Relaxed structures from a DFT study of Na on C's site in C (Fd-3m)

They can include metastable forms and reference structures, such as a clean host or a free molecule. Learned potentials proposed many of the starting structures, and made any amorphous part.

A periodic cell (C255Na, charge -1, net moment 2 μB), relaxed in DD-r2SCAN (17.3% exact exchange):
256
Lattice="-7.0916 7.0916 7.0916 7.0916 -7.0916 7.0916 7.0916 7.0916 -7.0916" pbc="T T T"
C 6.204 6.208 -6.204
C 7.089 5.322 -5.317
C 5.318 7.094 -5.318
C 6.203 4.453 -4.411
C 4.431 6.212 -4.426
C 7.973 6.206 -4.436
C 8.855 5.313 -3.551
C 7.089 3.547 -3.542
C 3.54 3.552 -3.535
C 5.318 5.33 -3.534
C 3.546 7.095 -3.545
C 2.655 2.66 -2.653
C 6.204 2.66 -2.656
C 4.431 4.438 -2.652
C 7.973 4.428 -2.658
C 2.654 6.211 -2.653
C 6.203 6.211 -2.653
C 4.431 7.98 -2.658
C 2.667 9.756 -2.664
C 3.545 1.772 -1.77
C 7.09 1.771 -1.771
C 10.637 1.771 -1.772
C 1.774 3.544 -1.769
C 5.318 3.546 -1.77
C 8.854 3.535 -1.772
C 3.546 5.319 -1.769
C 7.089 5.319 -1.772
C 1.766 7.097 -1.767
C 5.317 7.094 -1.77
C 3.545 8.866 -1.774
C 1.799 10.666 -1.768
C 2.659 0.886 -0.886
C 6.205 0.886 -0.886
C 9.75 0.886 -0.886
C 0.886 2.658 -0.885
C 4.436 2.655 -0.884
C 7.973 2.655 -0.887
C 11.523 2.657 -0.887
C 2.674 4.416 -0.881
C 6.204 4.433 -0.885
C 9.733 4.413 -0.888
C 0.902 6.188 -0.857
C 4.431 6.206 -0.884
C 7.976 6.205 -0.887
C 2.654 7.978 -0.886
C 4.431 9.75 -0.888
C 3.545 0 -0.002
C 7.09 0.002 -0.001
C 10.637 0.002 0
C 1.772 1.772 0
C 5.32 1.771 -0.001
C 8.864 1.772 -0.001
C 0.002 3.542 0.003
C 3.554 3.537 0
C 7.091 3.546 -0.001
C 10.636 3.542 -0.001
C 1.799 5.29 -0.004
C 5.318 5.32 0
C 8.862 5.318 -0.002
C 3.545 7.09 0.002
C 1.766 8.859 -0.005
C 5.317 8.862 -0.002
C 0.151 6.934 0.158
C 9.746 -0.881 0.888
C 0.881 0.886 0.882
C 4.432 0.886 0.884
C 7.977 0.888 0.886
C 11.528 0.888 0.883
C -0.886 2.658 0.887
C 2.662 2.656 0.887
C 6.206 2.66 0.886
C 9.754 2.659 0.884
C 0.891 4.421 0.893
C 4.435 4.43 0.887
C 7.978 4.436 0.883
C -0.852 6.18 0.912
C 2.667 6.2 0.892
C 6.205 6.211 0.881
C 0.902 7.949 0.904
C 4.431 7.976 0.886
C 2.654 9.745 0.881
C -0.894 9.787 0.923
C 0.884 11.523 0.884
C 10.632 -1.762 1.779
C 1.763 0 1.763
C 5.317 -0.002 1.767
C 8.865 0.004 1.771
C -0.001 1.772 1.774
C 3.545 1.772 1.769
C 7.093 1.775 1.769
C 10.646 1.772 1.764
C -1.77 3.542 1.776
C 1.775 3.54 1.776
C 5.321 3.549 1.77
C 8.867 3.549 1.767
C -0.005 5.286 1.806
C 3.55 5.316 1.776
C 7.09 5.33 1.762
C -1.765 7.092 1.778
C 1.799 7.096 1.802
C 5.318 7.092 1.772
C -0.001 8.858 1.776
C 3.545 8.861 1.773
C 1.769 10.633 1.769
C -1.773 10.677 1.813
C 4.425 -0.896 2.64
C 2.642 0.884 2.641
C 9.766 0.892 2.644
C 7.983 2.665 2.649
C 6.21 4.451 2.641
C 9.746 -2.654 2.665
C 7.975 -0.883 2.66
C -0.887 0.887 2.66
C 6.206 0.886 2.656
C -2.657 2.659 2.657
C 0.887 2.656 2.664
C 4.436 2.657 2.66
C -0.882 4.413 2.679
C 2.662 4.429 2.663
C -2.656 6.207 2.66
C 0.891 6.199 2.671
C 4.435 6.205 2.662
C -0.886 7.979 2.663
C 2.674 7.973 2.676
C 6.204 7.977 2.659
C 0.884 9.748 2.659
C 4.431 9.744 2.654
C -2.667 9.761 2.679
C 2.654 11.519 2.654
C 5.319 -1.813 3.507
C -0.002 0.001 3.547
C 3.51 -0.003 3.508
C 7.091 0.006 3.543
C -1.773 1.772 3.547
C 1.771 1.77 3.545
C 5.327 1.772 3.541
C 8.89 1.768 3.518
C -3.541 3.548 3.544
C 3.55 3.544 3.548
C 7.087 3.578 3.514
C -1.77 5.316 3.55
C 5.321 5.322 3.543
C 1.774 8.861 3.549
C 5.318 8.862 3.546
C 3.54 10.627 3.54
C 8.861 -1.769 3.551
C -0.001 3.535 3.557
C 1.775 5.316 3.552
C -3.547 7.093 3.55
C 0.002 7.089 3.55
C 3.554 7.093 3.555
C -1.775 8.866 3.553
C 4.425 -2.679 4.423
C 7.975 -2.659 4.436
C 2.642 -0.895 4.424
C 6.198 -0.923 4.397
C 0.884 0.886 4.433
C 4.405 0.868 4.395
C 7.994 0.915 4.416
C -0.886 2.654 4.438
C 2.662 2.657 4.435
C 6.24 2.684 4.408
C -2.657 4.435 4.433
C 0.887 4.428 4.436
C 4.436 4.432 4.435
C 7.983 4.443 4.427
C -4.43 6.209 4.433
C -0.886 6.205 4.434
C 2.662 6.205 4.436
C 6.206 6.207 4.433
C -2.66 7.979 4.435
C 0.886 7.977 4.434
C 4.436 7.976 4.437
C 2.655 9.745 4.432
C 5.089 -0.251 5.068
C 7.243 1.93 5.162
C 7.09 -5.32 5.321
C 5.317 -3.552 5.318
C 3.51 -1.811 5.316
C 7.091 -1.776 5.325
C 1.768 -0.002 5.317
C -0.002 1.771 5.321
C 3.545 1.766 5.326
C -1.773 3.545 5.32
C 1.771 3.547 5.322
C 5.327 3.551 5.32
C -3.537 5.328 5.32
C -0.001 5.318 5.32
C 3.545 5.323 5.321
C 7.093 5.323 5.317
C -5.32 7.093 5.32
C -1.771 7.093 5.321
C 1.772 7.092 5.32
C 5.32 7.093 5.321
C 6.205 -6.205 6.206
C 6.206 -2.663 6.205
C 4.405 -0.924 6.187
C -0.888 0.886 6.206
C 2.656 0.886 6.206
Na 6.001 0.886 6.205
C 0.884 2.659 6.206
C 4.405 2.697 6.224
C 7.994 2.676 6.177
C -4.417 4.448 6.2
C -0.887 4.432 6.205
C 6.206 4.436 6.206
C 2.642 4.451 6.208
C -2.655 6.209 6.204
C 0.881 6.21 6.206
C 4.432 6.208 6.207
C 7.09 -7.09 7.09
C 5.32 -5.32 7.091
C 5.327 -1.778 7.092
C -0.002 0.002 7.09
C 3.545 0.006 7.086
C 1.768 1.775 7.094
C -3.546 3.545 7.088
C -0.002 3.545 7.091
C 7.091 3.549 7.086
C 3.51 3.584 7.095
C -5.318 5.321 7.088
C -1.773 5.318 7.09
C 1.763 5.329 7.092
C 5.317 5.325 7.094
C 5.089 2.024 7.343
C 4.436 -2.66 7.977
C 2.662 -0.885 7.977
C 0.884 0.887 7.978
C 4.405 0.905 8.016
C -0.889 2.654 7.973
C 2.642 2.668 7.987
C -2.661 4.427 7.972
C 0.881 4.436 7.978
C 4.425 4.452 7.988
C -4.437 6.205 7.973
C -0.888 6.205 7.976
C 3.55 -1.771 8.863
C 1.771 0.003 8.866
C -0.002 1.772 8.865
C 3.51 1.776 8.903
C -1.774 3.534 8.853
C 1.763 3.551 8.87
C -3.551 5.313 8.855
C -0.002 5.318 8.861
C 2.662 -2.657 9.749
C 0.887 -0.883 9.748
C -0.889 4.412 9.731
C 2.642 0.889 9.771
C 0.881 2.659 9.755
C 1.775 -1.767 10.635
C -0.001 0.001 10.638
C 1.763 1.773 10.648
C -0.002 3.542 10.637
C 0.881 0.887 11.529
C -0.888 2.656 11.524
C 0.886 -0.885 13.296

A periodic cell (C255Na, charge +1), relaxed in r2SCAN:
256
Lattice="-7.1201 7.1201 7.1201 7.1201 -7.1201 7.1201 7.1201 7.1201 -7.1201" pbc="T T T"
C 5.556 6.908 -5.123
C 4.461 6.206 -4.423
C 3.564 7.125 -3.551
C 5.335 8.895 -3.551
C 5.347 5.307 -3.525
C 6.229 2.666 -2.666
C 4.451 4.435 -2.654
C 8.014 4.446 -2.666
C 2.671 6.232 -2.669
C 6.238 6.222 -2.652
C 4.449 8.01 -2.662
C 2.661 9.798 -2.652
C 3.562 1.78 -1.78
C 1.789 3.566 -1.786
C 5.341 3.551 -1.771
C 8.903 3.556 -1.777
C 3.563 5.34 -1.776
C 7.125 5.335 -1.77
C 1.778 7.123 -1.776
C 5.342 7.118 -1.772
C 3.557 8.902 -1.772
C 1.773 10.686 -1.77
C 2.672 0.891 -0.89
C 6.226 0.889 -0.89
C 0.907 2.678 -0.898
C 4.45 2.667 -0.886
C 8.008 2.668 -0.888
C 6.23 4.447 -0.885
C 2.674 4.454 -0.89
C 0.893 6.234 -0.89
C 4.45 6.23 -0.887
C 2.669 8.011 -0.887
C 0.885 9.791 -0.885
C 4.448 9.79 -0.887
C 0.008 0.005 0.005
C 3.561 0.002 0.002
C 1.787 1.782 -0.002
C 5.338 1.779 0.002
C 8.891 1.775 0.005
C 0.034 3.593 -0.007
C 3.562 3.56 0
C 7.116 3.56 0.004
C 1.788 5.349 -0.001
C 5.339 5.34 0.002
C -0.001 7.122 0
C 3.561 7.122 0.002
C 1.779 8.9 0.003
C 5.338 8.899 0.002
C -0.001 10.678 0.004
C 2.672 -0.89 0.891
C 6.226 -0.89 0.889
C 0.897 0.89 0.89
C 4.449 0.89 0.89
C 8.002 0.89 0.89
Na 11.569 0.89 0.89
C -0.864 2.694 0.878
C 2.672 2.67 0.889
C 6.226 2.67 0.891
C 9.763 2.694 0.902
C 0.905 4.465 0.888
C 4.449 4.45 0.89
C 7.994 4.465 0.892
C 2.673 6.234 0.889
C 6.226 6.234 0.891
C 0.889 8.01 0.89
C 4.449 8.01 0.89
C -0.891 9.788 0.891
C 2.673 9.787 0.891
C 0.905 11.556 0.892
C -0.864 13.326 0.902
C 3.562 -1.78 1.78
C 1.787 -0.002 1.783
C 5.338 0.002 1.779
C 8.891 0.005 1.776
C 0.008 1.775 1.776
C 3.561 1.779 1.779
C 7.112 1.782 1.783
C 1.783 3.56 1.777
C 5.337 3.56 1.78
C 8.864 3.593 1.788
C -0.001 5.342 1.777
C 3.559 5.34 1.778
C 7.111 5.349 1.781
C 1.779 7.12 1.778
C 5.338 7.122 1.779
C -0.001 8.898 1.78
C 3.561 8.899 1.779
C -1.778 10.674 1.783
C 1.788 10.672 1.781
C 0.034 12.427 1.788
C 10.463 1.992 1.997
C 6.23 -2.666 2.666
C 9.791 -2.669 2.668
C 0.907 -0.898 2.679
C 4.45 -0.886 2.667
C 8.008 -0.888 2.669
C -0.862 0.877 2.699
C 2.672 0.889 2.671
C 6.226 0.891 2.671
C 9.761 0.903 2.699
C -2.683 2.694 2.697
C 0.89 2.668 2.669
C 4.448 2.667 2.667
C 7.992 2.678 2.679
C -0.893 4.45 2.668
C 2.669 4.447 2.666
C 6.225 4.454 2.671
C 0.885 6.23 2.665
C 4.448 6.23 2.667
C -0.895 8.009 2.666
C 2.669 8.009 2.667
C -2.67 9.788 2.67
C 0.893 9.786 2.67
C -0.883 11.555 2.678
C 1.789 -1.785 3.566
C 5.341 -1.771 3.552
C 8.903 -1.776 3.557
C 0.036 -0.007 3.597
C 3.562 0 3.561
C 7.116 0.003 3.561
C 1.783 1.777 3.561
C 5.337 1.78 3.561
C 8.863 1.787 3.597
C -3.568 3.593 3.595
C -0.004 3.556 3.557
C 3.558 3.552 3.552
C 7.109 3.566 3.566
C -1.784 5.342 3.56
C 1.773 5.335 3.55
C 5.336 5.34 3.557
C -3.56 7.122 3.56
C -0.01 7.119 3.551
C 3.557 7.118 3.553
C -1.781 8.898 3.56
C 1.778 8.897 3.557
C -3.557 10.678 3.56
C 0.005 10.671 3.566
C 4.451 -2.655 4.435
C 8.014 -2.666 4.446
C 6.229 -0.886 4.447
C 2.669 2.666 4.447
C 0.885 4.446 4.446
C 4.448 4.436 4.435
C -0.896 6.23 4.446
C 2.661 6.222 4.433
C 6.228 6.232 4.449
C -2.671 8.01 4.45
C 0.873 8.008 4.434
C 4.449 8.01 4.443
C -4.446 9.791 4.446
C 2.671 9.788 4.449
C 2.674 -0.891 4.454
C 0.906 0.888 4.467
C 4.449 0.89 4.451
C 7.993 0.892 4.467
C -0.892 2.668 4.451
C 6.224 2.671 4.454
C -2.673 4.465 4.466
C 8.005 4.454 4.455
C -4.451 6.234 4.454
C 5.347 -3.527 5.305
C 3.563 -1.778 5.34
C 7.125 -1.771 5.335
C 1.789 -0.001 5.35
C 5.339 0.002 5.34
C 0 1.777 5.344
C 3.56 1.778 5.34
C 7.11 1.781 5.35
C -1.784 3.56 5.344
C 1.774 3.551 5.335
C 5.336 3.558 5.34
C -3.562 5.349 5.349
C -0.011 5.335 5.334
C 3.552 5.307 5.305
C 7.116 5.344 5.344
C -5.337 7.123 5.339
C -1.783 7.12 5.34
C 1.743 7.114 5.304
C 5.335 7.125 5.332
C -0.004 8.897 5.339
C 3.564 8.895 5.332
C 4.461 -4.426 6.204
C 2.671 -2.671 6.232
C 6.238 -2.654 6.222
C 0.893 -0.891 6.235
C 4.451 -0.888 6.23
C -0.89 0.889 6.233
C 2.673 0.889 6.234
C 6.225 0.891 6.234
C 0.886 2.666 6.23
C 4.448 2.668 6.23
C -0.895 4.447 6.23
C 2.661 4.434 6.222
C -4.451 4.454 6.235
C 6.228 4.451 6.232
C -6.23 6.232 6.232
C -2.672 6.234 6.234
C 0.872 6.222 6.222
C 4.437 6.206 6.204
C 2.641 7.997 6.202
C 5.556 -5.128 6.904
C 3.343 6.908 6.903
C 3.565 -3.554 7.126
C 1.779 -1.778 7.124
C 5.342 -1.774 7.118
C 0 0 7.123
C 3.561 0.001 7.122
C 1.779 1.778 7.121
C 5.338 1.779 7.122
C -3.561 3.56 7.122
C -0.009 3.552 7.119
C 3.557 3.554 7.118
C -5.338 5.34 7.124
C -1.783 5.34 7.12
C 1.744 5.307 7.113
C 5.334 5.335 7.126
C -0.008 7.118 7.118
C 4.449 -2.665 8.01
C 2.669 -0.888 8.012
C 6.229 -0.888 8.009
C 0.89 0.89 8.01
C 4.449 0.89 8.01
C -0.894 2.667 8.009
C 2.669 2.668 8.009
C 0.874 4.435 8.009
C 4.449 4.445 8.01
C -2.671 4.45 8.01
C 2.643 6.206 7.998
C 5.334 -3.554 8.895
C 3.557 -1.774 8.903
C 1.779 0.002 8.9
C 5.338 0.001 8.899
C 0 1.78 8.898
C 3.561 1.779 8.899
C -1.781 3.56 8.898
C 1.779 3.558 8.897
C -0.004 5.34 8.897
C 3.565 5.335 8.895
C 2.661 -2.654 9.799
C 0.886 -0.886 9.79
C 4.448 -0.888 9.79
C -0.89 0.891 9.787
C 2.673 0.891 9.786
C -2.67 2.67 9.787
C 0.893 2.671 9.785
C -4.446 4.447 9.791
C 1.774 -1.771 10.686
C 0 0.003 10.677
C -1.778 1.782 10.673
C 1.789 1.781 10.671
C -3.558 3.56 10.677
C 0.005 3.566 10.67
C 0.906 0.892 11.554
C -0.882 2.678 11.553
C 0.036 1.787 12.424
C -0.862 0.903 13.322

A periodic cell (C255Na, net moment 3 μB), relaxed in r2SCAN:
256
Lattice="-7.1201 7.1201 7.1201 7.1201 -7.1201 7.1201 7.1201 7.1201 -7.1201" pbc="T T T"
C 6.256 6.212 -6.203
C 7.153 5.338 -5.306
C 5.335 7.116 -5.335
C 6.236 4.443 -4.434
C 4.449 6.23 -4.445
C 6.227 8.008 -4.45
C 3.562 3.559 -3.557
C 7.123 3.556 -3.551
C 5.341 5.338 -3.554
C 3.557 7.122 -3.554
C 7.12 7.117 -3.557
C 5.336 8.901 -3.557
C 2.673 2.674 -2.67
C 6.229 2.666 -2.665
C 9.791 2.67 -2.667
C 8.013 4.45 -2.665
C 4.45 4.45 -2.667
C 2.669 6.231 -2.667
C 6.229 6.229 -2.667
C 4.448 8.01 -2.667
C 2.669 9.794 -2.665
C 3.561 1.78 -1.779
C 7.116 1.781 -1.777
C 10.683 1.785 -1.775
C 1.788 3.57 -1.78
C 5.339 3.56 -1.778
C 8.898 3.563 -1.777
C 3.561 5.342 -1.778
C 7.119 5.34 -1.778
C 1.779 7.12 -1.778
C 5.337 7.118 -1.778
C 3.559 8.9 -1.778
C 1.782 10.679 -1.777
C 2.671 0.89 -0.891
C 6.227 0.89 -0.889
C 9.762 0.917 -0.872
C 0.905 2.687 -0.892
C 4.449 2.67 -0.89
C 7.992 2.687 -0.887
C 2.673 4.454 -0.891
C 6.225 4.454 -0.888
C 0.889 6.23 -0.89
C 4.449 6.23 -0.89
C 2.673 8.006 -0.888
C 6.225 8.006 -0.891
C 0.905 9.774 -0.887
C 7.113 0.002 0.002
C 1.782 1.781 -0.002
C 5.337 1.78 0
C 8.865 1.814 0.002
C 3.559 3.56 -0.001
C 7.109 3.57 0.001
C 1.779 5.34 -0.001
C 5.337 5.342 -0.001
C -0.001 7.118 0
C 3.561 7.118 -0.001
C 7.119 7.12 -0.001
C 1.788 8.891 0.001
C 0.033 10.646 0.002
C 10.473 0.206 0.207
C 2.671 -0.891 0.891
C 6.227 -0.889 0.891
C 9.762 -0.872 0.917
C 0.888 0.888 0.888
C 4.448 0.886 0.886
C 7.993 0.897 0.898
C 11.551 0.917 0.918
C 2.669 2.666 0.886
C 6.224 2.674 0.891
C 9.782 2.686 0.898
C 0.885 4.45 0.886
C 4.448 4.45 0.888
C 8.005 4.455 0.891
C 2.669 6.229 0.888
C 6.229 6.231 0.888
C 0.892 8.006 0.891
C 4.45 8.01 0.888
C -0.884 9.775 0.898
C 2.673 9.787 0.891
C 0.904 11.563 0.898
C 3.561 -1.78 1.781
C 7.116 -1.777 1.781
C 10.683 -1.776 1.785
C 1.782 -0.003 1.781
C 5.337 0 1.781
C 8.865 0.002 1.814
C -0.004 1.777 1.777
C 3.559 1.771 1.771
C 7.11 1.785 1.785
C 10.677 1.814 1.814
C 1.774 3.555 1.772
C 5.336 3.559 1.778
C 8.894 3.569 1.785
C -0.011 5.34 1.771
C 3.557 5.338 1.775
C 7.12 5.343 1.778
C -1.782 7.118 1.781
C 1.778 7.117 1.778
C 5.341 7.122 1.775
C 0.003 8.892 1.785
C 3.562 8.901 1.778
C -1.779 10.646 1.814
C 1.787 10.676 1.785
C 2.673 -2.67 2.674
C 6.229 -2.665 2.667
C 9.791 -2.668 2.67
C 0.905 -0.893 2.687
C 4.449 -0.89 2.671
C 7.992 -0.887 2.687
C 2.669 0.885 2.667
C 6.224 0.89 2.674
C 9.782 0.897 2.686
C -2.674 2.687 2.687
C 0.885 2.666 2.667
C 4.446 2.653 2.654
C 8.005 2.674 2.674
C -0.896 4.45 2.667
C 2.661 4.443 2.655
C 6.227 4.452 2.671
C -2.671 6.23 2.671
C 0.872 6.227 2.654
C 4.449 6.23 2.666
C -0.891 8.006 2.674
C 2.671 8.008 2.671
C -2.669 9.774 2.687
C 0.893 9.786 2.674
C 3.557 3.526 3.527
C 1.745 5.338 3.527
C 3.562 -3.557 3.56
C 7.123 -3.551 3.556
C 1.788 -1.78 3.57
C 5.339 -1.778 3.56
C 8.898 -1.777 3.563
C 3.559 -0.002 3.56
C 7.109 0 3.57
C 1.774 1.772 3.556
C 5.336 1.777 3.56
C 8.894 1.785 3.569
C -3.561 3.57 3.57
C -0.01 3.555 3.556
C 7.116 3.563 3.564
C -1.783 5.34 3.56
C 5.335 5.344 3.556
C -3.56 7.12 3.56
C -0.004 7.117 3.56
C 3.563 7.116 3.556
C -1.781 8.891 3.57
C 1.782 8.897 3.564
C 6.236 -4.435 4.443
C 2.661 2.655 4.443
C 0.873 4.443 4.443
C 4.431 4.423 4.424
C 2.642 6.212 4.424
C 6.256 6.248 4.424
C 4.467 8.037 4.424
C 4.45 -2.668 4.45
C 8.013 -2.665 4.45
C 2.673 -0.891 4.455
C 6.225 -0.889 4.455
C 0.885 0.886 4.45
C 4.448 0.888 4.45
C 8.005 0.89 4.455
C -0.896 2.666 4.45
C 6.227 2.67 4.453
C -2.672 4.454 4.455
C 8.009 4.452 4.453
C -4.449 6.231 4.45
C -0.893 6.229 4.45
C -2.67 8.006 4.455
C 0.889 8.008 4.453
C 3.353 5.134 5.134
C 5.545 7.326 5.135
C 7.153 -5.306 5.339
C 5.341 -3.555 5.339
C 3.561 -1.779 5.342
C 7.119 -1.778 5.341
C 1.779 -0.002 5.341
C 5.337 -0.001 5.342
C -0.011 1.771 5.34
C 3.557 1.775 5.339
C 7.12 1.777 5.343
C 1.745 3.526 5.339
C -1.783 3.56 5.341
C 5.335 3.555 5.345
C -3.56 5.342 5.342
C -0.007 5.338 5.339
C 7.124 5.344 5.345
C -5.336 7.122 5.339
C -1.782 7.118 5.342
C 1.774 7.116 5.345
C 6.256 -6.203 6.213
C 4.449 -4.445 6.231
C 2.669 -2.668 6.232
C 6.229 -2.668 6.23
C 0.889 -0.89 6.231
C 4.449 -0.89 6.231
C 2.669 0.888 6.23
C 6.229 0.888 6.232
C -2.671 2.67 6.231
C 0.872 2.653 6.228
C 4.449 2.666 6.231
C 2.642 4.423 6.213
C 6.256 4.423 6.248
C -4.449 4.45 6.232
C -0.893 4.45 6.23
C -6.227 6.23 6.231
C -2.671 6.23 6.231
C 0.884 6.23 6.231
Na 4.447 6.23 6.23
C 5.335 -5.335 7.116
C 3.557 -3.555 7.123
C 7.12 -3.557 7.118
C 1.779 -1.778 7.12
C 5.337 -1.779 7.119
C 3.561 -0.001 7.119
C -1.782 1.78 7.119
C 1.778 1.777 7.118
C 5.341 1.775 7.123
C -3.56 3.56 7.12
C -0.004 3.559 7.118
C 3.563 3.555 7.116
C -5.336 5.338 7.123
C -1.782 5.342 7.119
C 1.774 5.344 7.116
C -7.116 7.116 7.116
C -3.56 7.118 7.119
C 5.545 5.135 7.326
C 6.227 -4.45 8.008
C 4.448 -2.668 8.011
C 2.673 -0.889 8.006
C 6.225 -0.891 8.006
C 0.892 0.89 8.006
C 4.45 0.888 8.011
C -0.891 2.674 8.006
C 2.671 2.67 8.008
C 4.467 4.423 8.037
C -2.67 4.454 8.006
C 0.889 4.452 8.008
C 5.336 -3.557 8.901
C 3.559 -1.778 8.901
C 1.788 0 8.891
C 0.003 1.785 8.892
C 3.562 1.777 8.901
C -1.781 3.57 8.891
C 1.782 3.563 8.897
C 2.669 -2.665 9.794
C 0.905 -0.887 9.774
C -0.884 0.897 9.775
C 2.673 0.89 9.787
C -2.669 2.687 9.774
C 0.893 2.674 9.787
C 0.033 0.002 10.647
C -1.779 1.814 10.647
C 1.782 -1.777 10.68
C 1.787 1.785 10.676
C 0.904 0.897 11.563
